Relaxed structures from a DFT study of an O vacancy near the interface of amorphous SiO2 on amorphous InGaZnO4

They can include metastable forms and reference structures, such as a clean host or a free molecule. Learned potentials proposed many of the starting structures, and made any amorphous part.

A reaction's end (Ga20H2In20O149Si35Zn20, charge +2), relaxed in r2SCAN:
246
Lattice="11 0 0 0 11 0 0 0 26.3236" pbc="T T T"
Si 9.173 9.913 0.052
O 9.524 0.422 0.214
O 7.464 9.73 0.174
O 6.751 1.863 0.351
O 4.734 3.739 0.515
O 1.595 7.463 0.546
Zn 0.519 5.718 0.568
Zn 8.863 2.083 0.665
O 2.228 2.512 0.732
Ga 6.298 0.15 0.753
O 2.101 10.434 0.8
In 5.487 5.701 0.924
O 9.577 6.03 0.87
O 9.984 8.981 1.111
H 6.74 7.002 1.206
Ga 0.991 8.723 1.94
Zn 2.946 3.903 2.05
In 8.928 7.445 2.1
In 1.917 1.018 2.22
O 8.995 3.236 2.172
O 1.023 4.73 2.212
O 6.064 10.747 2.486
O 4.299 5.365 2.637
Ga 10.648 3.6 2.88
O 2.699 8.456 2.868
Zn 4.622 9.392 2.852
O 5.981 2.818 3.141
O 10.906 7.467 3.108
O 0.733 10.235 3.124
O 0.352 1.957 3.224
O 3.503 10.939 3.325
O 3.083 2.538 3.472
Zn 7.846 2.483 3.531
O 8.16 8.526 3.649
Zn 3.641 6.948 3.733
Ga 5.554 4.486 3.791
O 7.03 5.593 3.896
Zn 7.394 10.269 3.921
In 5.035 1.202 4.039
Zn 0.737 5.882 4.024
O 5.139 8.128 4.239
Ga 2.223 9.883 4.204
O 8.543 0.803 4.269
O 10.321 4.502 4.508
In 10.639 0.62 4.681
O 2.414 6.111 4.926
Zn 6.812 7.362 4.91
In 9.935 8.211 4.892
Ga 2.583 2.219 5.235
O 6.068 10.793 5.248
O 1.768 0.561 5.382
O 4.772 4.579 5.446
O 7.284 3.108 5.545
In 8.357 4.925 5.45
O 2.709 9.001 5.708
O 8.562 6.959 5.834
O 10.709 9.836 5.781
O 4.293 1.907 5.933
Zn 4.98 9.256 6.015
O 0.199 6.962 6.087
O 10.139 1.858 6.331
O 1.868 3.58 6.282
Ga 3.172 4.991 6.305
In 7.977 1.265 6.428
Zn 10.881 3.655 6.396
Ga 1.9 7.536 6.525
Ga 5.618 3.481 6.747
O 6.205 7.914 6.95
O 9.465 4.773 7.292
O 8.231 10.412 7.297
In 2.006 10.479 7.28
O 3.042 6.411 7.439
O 6.153 1.798 7.626
O 6.634 4.888 7.604
Ga 10.051 6.594 7.553
O 4.229 10.133 7.616
Ga 4.515 0.947 7.708
Zn 10.082 9.796 7.667
O 4.014 3.916 7.904
Ga 7.527 8.812 7.876
O 2.739 1.29 8.145
O 1.532 8.6 8.143
O 9.231 8.094 8.261
Zn 10.376 1.651 8.405
Zn 5.666 6.594 8.383
O 8.502 2.213 8.461
Ga 2.4 3.047 8.47
O 0.331 10.989 8.487
Ga 7.955 4.021 8.631
O 0.555 3.25 8.747
O 0.402 6.115 8.781
In 2.291 6.979 9.41
Ga 6.785 1.483 9.456
O 4.35 7.638 9.493
O 6.867 9.155 9.573
O 5.005 0.729 9.704
Ga 10.779 4.659 9.697
In 4.769 9.612 9.796
O 6.617 3.317 9.924
Zn 4.83 4.114 9.879
O 8.945 4.933 9.915
Zn 0.913 9.68 10.033
O 3.122 3.039 10.25
O 6.275 6.113 10.403
O 3.479 5.561 10.578
O 2.828 10.136 10.743
O 7.657 0.716 10.869
In 8.353 9.65 10.943
O 10.293 10.377 10.86
In 3.123 1.14 11.013
O 1.368 8.02 11.074
Ga 7.92 5.863 11.217
O 0.533 4.989 11.343
Ga 4.773 6.741 11.32
O 9.758 2.554 11.413
Zn 2.358 4.278 11.542
O 8.947 7.326 11.657
Ga 10.56 0.932 11.853
In 7.732 2.661 11.857
O 1.258 1.64 11.977
O 4.766 8.531 12.011
O 5.684 2.526 12.338
In 0.128 6.934 12.356
Zn 10.559 3.863 12.631
O 7.592 4.662 12.578
In 2.685 8.953 12.731
O 7.578 9.497 12.862
O 3.583 1.123 13.078
O 4.559 5.747 13.067
O 9.906 0.085 13.424
O 2.177 6.889 13.37
Si 5.095 1.552 13.534
O 2.451 4.188 13.468
Ga 5.747 9.215 13.519
O 5.92 0.151 13.638
O 10.223 5.529 13.648
Zn 8.502 7.903 13.561
O 10.397 8.421 13.695
O 1.356 10.197 13.741
Zn 7.897 0.215 13.807
In 5.939 4.24 13.894
Si 3.105 5.651 13.887
In 1.886 2.056 14.013
O 8.202 2.129 14.029
O 10.841 2.71 14.15
Si 10.826 9.916 14.147
O 6.597 7.741 14.363
O 4.055 9.222 14.484
O 5.093 2.547 14.78
Si 9.453 2.583 14.992
Si 9.741 5.494 15.192
O 8.624 6.683 15.386
O 9.084 4.065 15.549
O 6.342 5.3 15.542
O 3.401 5.687 15.476
Si 6.969 6.742 15.599
O 10.381 10.064 15.717
O 2.051 2.039 15.998
O 0.007 5.761 16.144
Si 4.025 9.704 16.051
O 9.713 1.587 16.235
O 5.362 10.6 16.223
O 7.891 10.798 16.401
O 2.721 10.538 16.483
Si 9.497 0.041 16.65
O 4.35 3.747 17.025
Si 3.562 5.132 16.993
O 6.62 7.433 17.014
Si 2.443 1.01 17.144
O 4.183 8.474 17.077
Si 6.495 0.204 17.174
O 6.294 1.799 17.35
O 2.066 4.972 17.62
Si 0.564 5.564 17.632
Si 5.226 7.505 17.835
Si 4.942 2.54 17.888
O 3.776 1.424 17.997
O 4.43 6.114 17.956
O 9.882 10.8 18.196
O 1.262 0.908 18.253
O 0.582 7.043 18.305
O 10.573 4.606 18.5
O 6.455 10.531 18.648
Si 10.896 0.731 19.062
O 10.074 2.11 19.299
O 5.702 8.068 19.292
O 5.349 3.134 19.357
O 2.63 8.138 19.635
Si 1.173 7.427 19.739
Si 10.351 3.621 19.753
Si 5.889 9.596 19.817
O 3.131 4.098 20.418
O 4.407 9.987 20.368
O 0.227 0.077 20.509
O 0.194 8.452 20.525
Si 4.712 3.898 20.602
O 1.336 6.088 20.623
O 0.665 3.558 20.683
O 9.135 4.165 20.726
O 5.303 5.402 20.841
Si 3.368 8.867 20.882
Si 1.778 4.622 21.093
O 6.85 9.722 21.113
Si 0.643 9.777 21.35
O 2.219 9.648 21.72
O 4.082 7.694 21.785
O 4.967 3.055 21.962
Si 5.005 6.403 22.064
Si 8.858 3.935 22.29
O 6.118 0.834 22.623
O 7.544 3.063 22.556
O 6.471 6.895 22.551
Si 6.798 10.381 22.592
O 1.918 4.72 22.703
O 8.934 8.011 22.681
O 10.884 9.808 22.784
Si 6.098 2.412 22.895
O 10.18 3.365 23.014
O 8.36 10.591 23.026
O 8.583 5.377 23.133
Si 7.926 6.864 23.134
O 4.377 5.552 23.321
Si 9.437 9.443 23.316
O 6.06 9.4 23.628
Si 2.941 5.032 23.89
O 5.72 2.707 24.446
Si 10.635 3.333 24.571
O 0.808 2.266 24.811
O 3.008 3.675 24.78
O 2.426 6.302 24.789
O 7.785 7.127 24.833
O 9.465 9.159 24.932
H 8.476 7.826 25.041
O 3.031 0.909 25.112
O 2.896 9.055 25.084
O 10.968 4.836 25.165
Si 2.306 2.356 25.437
O 9.227 3.038 25.354
In 5.854 8.648 25.433
In 8.794 5.1 25.587
Si 2.784 7.553 25.739
Si 3.136 10.482 25.89
Si 5.972 3.153 25.972
O 6.88 4.54 26.012
O 4.395 7.308 26.21
O 4.761 10.324 26.321

A reaction's end (Ga20H2In20O149Si35Zn20, charge +2), relaxed in r2SCAN:
246
Lattice="11 0 0 0 11 0 0 0 26.3236" pbc="T T T"
Si 9.279 9.871 0.049
O 7.571 9.672 0.201
O 9.644 0.377 0.266
O 6.783 1.754 0.381
O 4.894 3.888 0.381
O 7.316 4.317 0.364
Zn 8.981 2.034 0.545
Zn 0.508 5.787 0.552
O 1.608 7.482 0.557
Ga 6.334 0.029 0.741
O 2.365 2.587 0.753
O 2.229 10.489 0.819
O 9.551 6.002 0.872
In 5.426 5.782 1.02
H 7.925 4.011 1.168
H 6.721 6.995 1.245
O 10.079 8.966 1.153
Ga 0.953 8.715 1.952
O 8.856 3.255 2.078
In 8.938 7.458 2.063
In 1.906 1.049 2.197
Zn 2.765 3.969 2.173
O 0.907 4.753 2.214
O 6.008 10.677 2.477
O 4.188 5.341 2.661
Ga 10.532 3.615 2.837
Zn 4.527 9.375 2.802
O 2.66 8.458 2.888
O 0.211 1.942 3.074
O 5.885 2.777 3.103
O 10.878 7.457 3.143
O 0.724 10.261 3.105
O 3.47 10.948 3.373
Zn 7.758 2.451 3.5
O 2.96 2.552 3.514
O 8.113 8.504 3.597
Ga 5.452 4.432 3.791
Zn 3.571 6.955 3.786
O 6.93 5.532 3.861
Zn 7.361 10.242 3.878
In 5.014 1.158 4.067
Zn 0.645 5.862 4.066
O 8.495 0.796 4.205
Ga 2.174 9.898 4.22
O 5.08 8.136 4.25
O 10.211 4.468 4.483
In 10.59 0.617 4.614
Zn 6.753 7.338 4.827
O 2.343 6.075 4.939
In 9.855 8.181 4.9
Ga 2.537 2.195 5.278
O 6.099 10.791 5.273
O 1.689 0.556 5.394
O 7.211 3.062 5.505
O 4.698 4.538 5.452
In 8.244 4.904 5.472
O 2.631 8.987 5.715
O 10.611 9.835 5.737
O 8.451 6.937 5.773
O 4.25 1.871 5.94
Zn 4.978 9.244 6.029
O 0.133 6.936 6.098
O 10.074 1.829 6.289
O 1.803 3.559 6.315
Ga 3.112 4.969 6.328
In 7.912 1.216 6.391
Zn 10.808 3.625 6.364
Ga 1.837 7.518 6.534
Ga 5.56 3.45 6.753
O 6.165 7.905 6.98
O 9.424 4.759 7.273
In 1.974 10.456 7.289
O 3 6.406 7.44
O 8.19 10.411 7.353
O 6.112 1.781 7.623
O 6.611 4.859 7.565
Ga 10.041 6.549 7.594
Zn 10.047 9.776 7.639
O 4.194 10.111 7.613
Ga 4.479 0.922 7.738
O 3.966 3.896 7.909
Ga 7.494 8.793 7.895
O 2.701 1.27 8.148
O 9.202 8.062 8.227
O 1.476 8.575 8.153
Zn 10.326 1.62 8.373
O 8.463 2.202 8.438
Zn 5.642 6.588 8.392
Ga 2.349 3.022 8.483
O 0.29 10.966 8.471
Ga 7.923 4.007 8.623
O 0.507 3.202 8.773
O 0.39 6.061 8.796
Ga 6.771 1.475 9.442
In 2.265 6.96 9.419
O 4.316 7.629 9.506
O 6.851 9.132 9.601
O 4.985 0.712 9.707
Ga 10.751 4.61 9.726
In 4.754 9.597 9.82
O 6.587 3.31 9.911
Zn 4.795 4.088 9.893
O 8.918 4.934 9.895
Zn 0.883 9.67 10.04
O 3.088 3.021 10.255
O 6.258 6.11 10.387
O 3.463 5.541 10.584
O 2.805 10.128 10.751
O 7.638 0.72 10.861
O 10.277 10.391 10.866
In 3.095 1.129 11.037
In 8.335 9.666 10.962
O 1.351 8.01 11.076
Ga 7.903 5.866 11.208
Ga 4.758 6.731 11.32
O 9.734 2.567 11.413
O 0.514 4.981 11.357
Zn 2.337 4.265 11.555
O 8.929 7.328 11.656
Ga 10.543 0.947 11.86
In 7.705 2.652 11.859
O 1.24 1.655 11.993
O 4.764 8.529 12.013
O 5.658 2.541 12.332
In 0.117 6.933 12.363
Zn 10.519 3.875 12.645
O 7.582 4.661 12.566
In 2.681 8.945 12.741
O 7.575 9.511 12.884
O 3.566 1.138 13.096
O 4.563 5.751 13.062
O 9.892 0.096 13.428
O 2.178 6.889 13.38
Si 5.082 1.569 13.536
O 2.452 4.194 13.478
Ga 5.746 9.223 13.525
O 5.91 0.169 13.622
Zn 8.494 7.905 13.566
O 10.197 5.545 13.652
O 10.387 8.43 13.688
O 1.348 10.199 13.722
Zn 7.882 0.218 13.872
In 5.948 4.256 13.912
Si 3.114 5.653 13.894
In 1.873 2.078 14.033
O 8.189 2.144 14.037
Si 10.821 9.925 14.137
O 10.827 2.727 14.155
O 6.603 7.755 14.384
O 4.056 9.229 14.485
O 5.091 2.566 14.781
Si 9.441 2.603 14.999
Si 9.745 5.508 15.206
O 8.64 6.704 15.417
O 3.446 5.681 15.475
O 9.075 4.083 15.558
O 6.361 5.319 15.555
Si 6.983 6.762 15.626
O 10.394 10.076 15.71
O 2.044 2.063 16.016
Si 4.034 9.728 16.049
O 0.041 5.747 16.125
O 9.713 1.604 16.235
O 5.37 10.628 16.198
O 7.895 10.811 16.344
O 2.728 10.563 16.468
Si 9.501 0.053 16.631
Si 3.612 5.144 17.001
O 6.638 7.455 17.04
O 4.427 3.777 17.074
O 4.212 8.516 17.087
Si 6.51 0.217 17.151
Si 2.446 1.025 17.153
O 6.317 1.809 17.333
O 2.112 4.939 17.597
Si 0.612 5.535 17.609
Si 4.975 2.536 17.916
Si 5.245 7.55 17.865
O 3.787 1.439 17.991
O 4.438 6.163 17.959
O 9.86 10.81 18.177
O 1.263 0.895 18.258
O 0.639 7.008 18.288
O 10.621 4.566 18.456
O 6.489 10.545 18.621
Si 10.891 0.705 19.063
O 10.101 2.098 19.335
O 5.723 8.129 19.318
O 5.403 3.057 19.405
O 2.661 8.224 19.563
Si 10.395 3.622 19.739
Si 1.283 7.381 19.704
Si 5.906 9.669 19.833
O 4.411 10.064 20.343
O 1.638 6.018 20.492
O 0.185 10.968 20.467
O 3.168 3.775 20.567
O 0.261 8.307 20.556
O 0.691 3.578 20.686
Si 4.767 3.815 20.659
O 9.211 4.232 20.707
O 5.138 5.397 20.743
Si 3.377 8.93 20.839
Si 1.875 4.553 21.102
O 6.839 9.902 21.134
Si 0.629 9.689 21.331
O 4.081 7.745 21.723
O 2.214 9.67 21.689
Si 4.996 6.441 21.959
O 5.216 3.114 22.051
Si 8.972 3.951 22.269
O 6.519 6.886 22.254
O 7.802 2.88 22.455
O 1.967 4.779 22.708
O 10.856 9.713 22.741
Si 6.809 10.39 22.684
O 8.89 7.926 22.821
O 6.172 0.861 22.948
Si 6.339 2.456 22.981
O 10.322 3.48 23.013
O 8.521 5.327 23.137
O 8.369 10.515 23.135
Si 7.791 6.824 23.181
O 4.433 5.636 23.281
Si 9.451 9.352 23.386
O 6.038 9.316 23.594
Si 3.02 5.083 23.878
O 6.2 3.063 24.502
Si 10.728 3.451 24.58
O 3.131 3.7 24.735
O 2.498 6.321 24.813
O 7.401 6.856 24.798
O 0.887 2.383 24.885
O 9.655 9.165 24.975
O 3.117 0.96 25.131
O 0.017 4.974 25.135
O 2.877 9.085 25.085
O 9.309 3.16 25.349
In 8.821 5.289 25.433
In 6.036 8.495 25.396
Si 2.415 2.42 25.452
Si 2.81 7.593 25.754
Si 3.223 10.499 25.871
Si 6.185 3.156 26.104
O 4.849 10.261 26.238
O 4.399 7.366 26.278

A reaction's end (Ga20H2In20O149Si35Zn20, charge +2), relaxed in r2SCAN:
246
Lattice="11 0 0 0 11 0 0 0 26.3236" pbc="T T T"
Si 9.256 9.867 0.045
O 4.841 10.255 0.005
O 4.492 2.913 0.088
O 7.558 9.548 0.231
O 9.512 0.387 0.277
O 6.887 1.661 0.311
In 4.652 5.152 0.314
O 1.59 7.553 0.513
Zn 0.351 5.896 0.625
Zn 8.941 2.076 0.668
Ga 6.405 10.964 0.777
O 2.18 10.533 0.927
O 9.343 6.046 0.963
O 2.224 2.817 1.062
O 10.124 9.017 1.15
H 6.5 7.196 1.407
Ga 1.012 8.87 1.902
H 6.5 6.78 2.037
O 8.894 3.2 2.207
In 8.998 7.569 2.157
In 1.932 1.15 2.306
O 0.743 4.883 2.28
O 4.29 5.271 2.368
O 6.069 10.711 2.522
Zn 2.55 4.176 2.672
Ga 10.495 3.646 2.934
O 2.662 8.51 2.885
Zn 4.59 9.428 2.879
O 5.936 2.812 3.09
O 10.892 7.58 3.191
O 0.724 10.333 3.176
O 0.33 2.061 3.317
O 3.491 10.988 3.394
Zn 7.782 2.44 3.558
O 3.05 2.586 3.66
Ga 5.529 4.518 3.651
Zn 3.574 6.956 3.657
O 8.118 8.544 3.719
O 6.98 5.631 3.922
Zn 7.341 10.281 3.998
In 5.014 1.243 4.081
Zn 0.564 5.959 4.12
O 5.065 8.08 4.224
Ga 2.2 9.924 4.237
O 8.521 0.788 4.339
O 2.443 5.662 4.482
O 10.194 4.509 4.589
In 10.629 0.642 4.704
Zn 6.765 7.369 4.939
In 9.887 8.285 4.955
O 5.968 10.767 5.272
Ga 2.57 2.205 5.386
O 4.781 4.578 5.364
O 1.755 0.563 5.463
O 7.237 3.07 5.539
In 8.242 4.925 5.517
O 2.681 8.993 5.718
O 8.584 6.955 5.895
O 10.731 9.859 5.858
O 4.31 1.929 6.009
O 0.233 6.947 6.034
Zn 4.901 9.232 6.023
Ga 3.145 5.02 6.142
O 10.153 1.855 6.378
O 1.855 3.598 6.39
Zn 10.844 3.667 6.385
In 8.001 1.297 6.484
Ga 1.792 7.679 6.649
Ga 5.575 3.478 6.72
O 6.192 7.915 6.93
O 9.447 4.766 7.32
O 2.963 6.434 7.263
O 8.205 10.408 7.29
In 1.988 10.54 7.344
O 6.661 4.886 7.547
Ga 9.996 6.594 7.508
O 4.181 10.133 7.64
O 6.166 1.795 7.66
Zn 10.048 9.86 7.733
Ga 4.53 0.938 7.75
O 4.045 3.993 7.9
Ga 7.513 8.808 7.877
O 2.751 1.344 8.168
O 1.515 8.652 8.222
O 9.232 8.113 8.258
Ga 2.41 3.123 8.439
Zn 5.671 6.564 8.358
O 0.323 0.025 8.55
Zn 10.397 1.704 8.466
O 8.514 2.222 8.489
Ga 7.944 4.02 8.644
O 0.389 6.151 8.734
O 0.565 3.283 8.798
In 2.279 6.955 9.405
O 4.327 7.606 9.422
Ga 6.773 1.482 9.476
O 6.848 9.128 9.576
O 4.997 0.705 9.72
Ga 10.758 4.707 9.675
In 4.748 9.58 9.803
O 6.616 3.323 9.925
Zn 4.829 4.11 9.872
O 8.926 4.959 9.913
Zn 0.885 9.679 10.084
O 3.129 3.055 10.234
O 6.248 6.09 10.388
O 3.435 5.565 10.569
O 2.811 10.127 10.731
O 7.648 0.701 10.87
O 10.258 10.361 10.881
In 3.085 1.142 10.968
In 8.321 9.636 10.969
O 1.357 8.005 11.072
Ga 7.894 5.855 11.224
O 0.503 5.013 11.33
Ga 4.75 6.713 11.312
O 9.738 2.554 11.41
Zn 2.315 4.256 11.518
O 8.919 7.32 11.666
Ga 10.527 0.93 11.859
In 7.723 2.637 11.877
O 1.231 1.636 11.951
O 4.756 8.51 11.967
O 5.666 2.506 12.307
In 0.116 6.932 12.368
Zn 10.543 3.873 12.622
O 7.577 4.648 12.576
In 2.668 8.946 12.713
O 7.571 9.486 12.896
O 3.554 1.103 13.032
O 4.534 5.714 13.037
O 9.879 0.084 13.432
O 2.415 4.167 13.439
O 2.165 6.878 13.355
Si 5.064 1.523 13.491
Ga 5.733 9.189 13.496
O 5.89 0.128 13.608
Zn 8.492 7.884 13.574
O 10.245 5.528 13.681
O 10.387 8.421 13.695
O 1.339 10.206 13.705
Zn 7.862 0.189 13.902
In 5.909 4.205 13.876
Si 3.078 5.625 13.857
In 1.864 2.025 13.997
O 8.174 2.118 14.03
O 10.817 2.702 14.127
Si 10.817 9.92 14.135
O 6.554 7.681 14.31
O 4.03 9.206 14.437
O 5.054 2.51 14.741
Si 9.434 2.583 14.978
Si 9.729 5.488 15.216
O 3.376 5.647 15.441
O 8.598 6.675 15.371
O 9.06 4.058 15.539
O 6.336 5.253 15.519
Si 6.935 6.705 15.562
O 10.408 10.071 15.713
O 1.999 1.998 15.985
Si 3.995 9.662 16.015
O 9.702 1.595 16.224
O 10.953 5.738 16.224
O 5.361 10.511 16.199
O 7.889 10.792 16.277
O 2.712 10.519 16.452
Si 9.491 0.044 16.613
O 4.368 3.694 16.942
Si 3.542 5.055 16.942
O 6.559 7.405 16.96
O 4.109 8.402 17.002
Si 6.503 0.144 17.119
Si 2.41 0.978 17.136
O 6.271 1.731 17.301
O 2.058 4.81 17.564
Si 0.58 5.453 17.674
Si 4.936 2.503 17.84
Si 5.159 7.455 17.78
O 4.375 6.059 17.907
O 3.746 1.411 17.976
O 1.228 0.838 18.244
O 9.804 10.806 18.167
O 0.707 6.898 18.39
O 10.605 4.505 18.565
O 6.557 10.45 18.576
Si 10.867 0.643 19.073
O 5.647 8.028 19.218
O 5.382 3.155 19.266
O 10.115 2.039 19.427
O 2.721 8.164 19.598
Si 5.944 9.534 19.745
Si 1.379 7.275 19.79
Si 10.417 3.556 19.855
O 4.489 10.045 20.282
O 0.156 10.839 20.439
Si 4.841 3.87 20.585
O 1.788 5.929 20.594
O 0.352 8.183 20.65
O 0.753 3.504 20.748
O 3.255 3.653 20.706
O 5.059 5.48 20.694
Si 3.433 8.954 20.828
O 9.271 4.149 20.877
O 6.923 9.524 21.026
Si 1.951 4.444 21.192
Si 0.668 9.618 21.346
O 2.262 9.709 21.651
O 4.165 7.825 21.756
O 5.574 3.24 21.873
Si 5.023 6.482 21.951
O 6.272 0.734 22.281
O 6.562 6.822 22.291
Si 9.065 3.875 22.453
Si 6.857 10.242 22.479
Si 6.464 2.249 22.742
O 8.012 2.688 22.678
O 2.015 4.633 22.817
O 10.902 9.632 22.76
O 8.947 7.796 22.895
O 8.387 10.383 23.011
O 10.445 3.533 23.198
O 8.448 5.207 23.29
O 4.402 5.718 23.281
Si 7.808 6.735 23.267
Si 9.483 9.262 23.377
O 5.98 9.43 23.554
Si 2.925 5.387 23.88
O 5.972 2.4 24.28
O 2.301 6.781 24.42
Si 10.883 3.649 24.763
O 7.333 6.879 24.853
O 1.22 2.79 25.04
O 9.656 9.189 24.974
O 2.861 9.276 25.126
O 3.12 4.427 25.233
O 10.947 5.215 25.209
In 5.949 8.505 25.301
O 3.099 1.118 25.376
O 9.47 3.237 25.556
Si 2.706 7.746 25.643
In 8.536 5.143 25.66
Si 2.707 2.702 25.829
Si 6 2.763 25.826
Si 3.215 10.625 25.995
O 6.568 4.309 26.104
O 4.294 7.251 26.089

A reaction's end (Ga20H2In20O149Si35Zn20, charge +2), relaxed in HSE06:
246
Lattice="11 0 0 0 11 0 0 0 26.3236" pbc="T T T"
Si 8.934 9.847 0.049
O 8.166 0.276 0.185
O 4.516 4.042 0.411
O 7.565 8.865 0.437
O 6.364 2.079 0.513
Zn 0.484 5.733 0.511
O 1.626 7.496 0.531
Ga 6.236 0.295 0.573
Zn 8.507 2.204 0.606
O 2.281 2.45 0.701
O 9.568 6.145 0.81
O 2.276 10.387 0.801
In 5.438 5.822 1.051
O 10.022 9.416 1.135
H 7.071 9.327 1.254
H 6.523 7.052 1.575
Ga 1.29 8.779 1.924
Zn 2.974 3.895 1.998
In 9.165 7.672 1.977
O 6.343 10.248 2.083
In 2.033 1.003 2.216
O 9.021 3.11 2.191
O 1.015 4.705 2.15
Ga 10.675 3.545 2.843
O 4.289 5.304 2.751
O 2.898 8.449 2.887
Zn 4.791 9.319 2.859
O 0.064 7.551 3.043
O 0.937 10.249 3.104
O 0.414 1.917 3.193
O 6.004 2.77 3.214
O 3.689 10.931 3.265
O 3.105 2.521 3.489
Zn 7.883 2.484 3.607
O 8.289 8.526 3.6
Ga 5.566 4.448 3.849
Zn 3.722 6.914 3.823
Zn 7.485 10.278 3.826
Zn 0.806 5.862 3.92
O 7.048 5.51 3.963
In 5.031 1.245 4.152
Ga 2.399 9.913 4.211
O 8.6 0.789 4.308
O 5.221 8.07 4.308
O 10.371 4.49 4.459
In 10.713 0.609 4.658
Zn 6.916 7.334 4.838
In 10.018 8.178 4.853
O 2.422 6.101 4.953
O 6.056 10.702 5.052
Ga 2.599 2.222 5.258
O 1.857 0.531 5.373
In 8.427 4.924 5.445
O 4.787 4.521 5.506
O 7.366 3.099 5.585
O 2.766 8.988 5.715
O 10.726 9.835 5.723
O 8.621 6.956 5.786
O 4.294 1.891 5.991
Zn 5.058 9.212 6.038
O 0.238 6.981 6.097
O 10.242 1.853 6.321
O 1.897 3.577 6.288
Ga 3.191 4.974 6.335
Zn 10.924 3.675 6.366
In 8.107 1.308 6.469
Ga 1.945 7.524 6.523
Ga 5.662 3.487 6.819
O 6.276 7.92 7.016
O 9.524 4.79 7.28
O 8.252 10.44 7.299
In 2.068 10.463 7.291
O 3.067 6.396 7.455
O 6.199 1.782 7.628
O 6.677 4.874 7.647
Ga 10.103 6.606 7.554
Zn 10.116 9.804 7.605
O 4.288 10.139 7.612
Ga 4.545 0.949 7.759
Ga 7.578 8.841 7.912
O 4.041 3.89 7.956
O 1.597 8.595 8.14
O 2.763 1.275 8.171
O 9.279 8.11 8.235
Zn 10.464 1.658 8.421
Zn 5.733 6.619 8.426
O 8.572 2.224 8.46
Ga 2.448 3.023 8.538
O 0.37 10.962 8.468
Ga 8 4.013 8.653
O 0.613 3.258 8.791
O 0.44 6.128 8.793
In 2.328 6.99 9.419
Ga 6.815 1.48 9.461
O 4.378 7.649 9.523
O 6.914 9.18 9.607
O 5.04 0.72 9.712
Ga 10.82 4.678 9.707
In 4.803 9.613 9.809
O 6.663 3.302 9.934
Zn 4.867 4.097 9.92
O 8.985 4.937 9.918
Zn 0.932 9.679 10.05
O 3.162 3.013 10.309
O 6.301 6.112 10.427
O 3.507 5.563 10.584
O 2.87 10.138 10.769
O 7.688 0.729 10.865
O 10.314 10.4 10.868
In 8.377 9.693 10.984
In 3.143 1.126 11.085
O 1.391 8.013 11.086
Ga 7.951 5.85 11.229
Ga 4.794 6.739 11.338
O 9.777 2.538 11.45
O 0.555 4.992 11.36
Zn 2.385 4.295 11.559
O 8.972 7.304 11.68
Ga 10.587 0.93 11.9
In 7.756 2.637 11.884
O 1.286 1.623 12.029
O 4.782 8.516 12.041
O 5.711 2.516 12.344
In 0.144 6.932 12.371
Zn 10.57 3.864 12.644
O 7.606 4.64 12.574
In 2.704 8.928 12.752
O 7.594 9.495 12.881
O 3.608 1.158 13.129
O 4.579 5.733 13.08
O 9.927 0.059 13.445
O 2.203 6.877 13.375
O 2.476 4.189 13.486
Ga 5.762 9.213 13.54
O 5.937 0.151 13.641
Si 5.133 1.561 13.554
Zn 8.515 7.893 13.575
O 10.23 5.527 13.657
O 10.41 8.402 13.711
O 1.369 10.147 13.754
Zn 7.911 0.189 13.889
In 5.976 4.251 13.906
Si 3.129 5.647 13.906
In 1.91 2.095 14.048
O 8.234 2.107 14.033
O 10.86 2.711 14.165
Si 10.843 9.891 14.167
O 6.628 7.765 14.412
O 4.069 9.224 14.493
O 5.163 2.564 14.788
Si 9.473 2.573 14.999
Si 9.749 5.476 15.198
O 8.645 6.669 15.405
O 9.084 4.05 15.543
O 6.358 5.316 15.544
O 3.415 5.684 15.49
Si 6.997 6.747 15.631
O 10.373 10.043 15.729
O 2.046 2.001 16.02
O 0.02 5.716 16.143
Si 4.039 9.703 16.059
O 9.731 1.573 16.235
O 5.358 10.624 16.211
O 7.886 10.819 16.385
O 2.728 10.511 16.507
Si 9.497 0.032 16.653
O 4.338 3.744 17.049
Si 3.567 5.139 17.011
O 6.659 7.413 17.056
O 4.234 8.473 17.07
Si 6.488 0.216 17.17
Si 2.436 0.979 17.168
O 6.283 1.805 17.363
O 2.071 4.995 17.63
Si 0.557 5.551 17.639
Si 4.926 2.531 17.905
Si 5.254 7.503 17.854
O 3.768 1.409 18.005
O 4.445 6.121 17.956
O 9.864 10.79 18.196
O 1.253 0.869 18.27
O 0.534 7.041 18.279
O 10.578 4.585 18.505
O 6.441 10.525 18.626
Si 10.878 0.712 19.071
O 10.069 2.098 19.289
O 5.701 8.085 19.308
O 5.322 3.1 19.38
O 2.58 8.151 19.593
Si 1.139 7.418 19.709
Si 10.317 3.608 19.758
Si 5.846 9.625 19.809
O 4.345 9.994 20.308
O 3.056 3.98 20.398
O 0.178 0.045 20.51
O 1.347 6.058 20.54
O 0.161 8.416 20.519
Si 4.639 3.858 20.603
O 0.596 3.557 20.729
O 9.09 4.146 20.708
O 5.159 5.383 20.8
Si 3.318 8.874 20.84
Si 1.744 4.603 21.068
O 6.766 9.837 21.109
Si 0.598 9.742 21.345
O 4.023 7.707 21.748
O 2.179 9.646 21.69
O 4.909 3.052 21.979
Si 4.956 6.416 22.008
Si 8.81 3.978 22.281
O 6.446 6.926 22.345
O 7.485 3.118 22.538
Si 6.808 10.46 22.596
O 1.905 4.782 22.663
O 6.093 0.891 22.769
O 8.836 8.043 22.791
O 10.855 9.75 22.777
Si 6.058 2.482 22.933
O 8.393 10.677 22.893
O 10.095 3.365 23.045
O 8.554 5.423 23.078
Si 7.799 6.883 23.168
O 4.352 5.595 23.309
Si 9.382 9.486 23.307
O 6.189 9.451 23.669
Si 2.92 5.032 23.863
O 5.695 2.894 24.465
Si 10.521 3.376 24.606
O 2.914 3.624 24.687
O 2.395 6.268 24.805
O 7.435 6.929 24.767
O 0.673 2.289 24.92
O 9.436 9.445 24.927
O 2.929 0.879 25.036
O 2.875 9.044 25.009
O 10.857 4.881 25.148
In 5.943 8.397 25.296
Si 2.229 2.328 25.4
O 9.112 3.114 25.393
In 8.665 5.274 25.531
Si 2.787 7.557 25.69
Si 3.2 10.46 25.791
Si 5.791 3.363 25.997
O 4.853 10.344 26.087
O 6.858 4.578 26.238
O 4.369 7.328 26.175
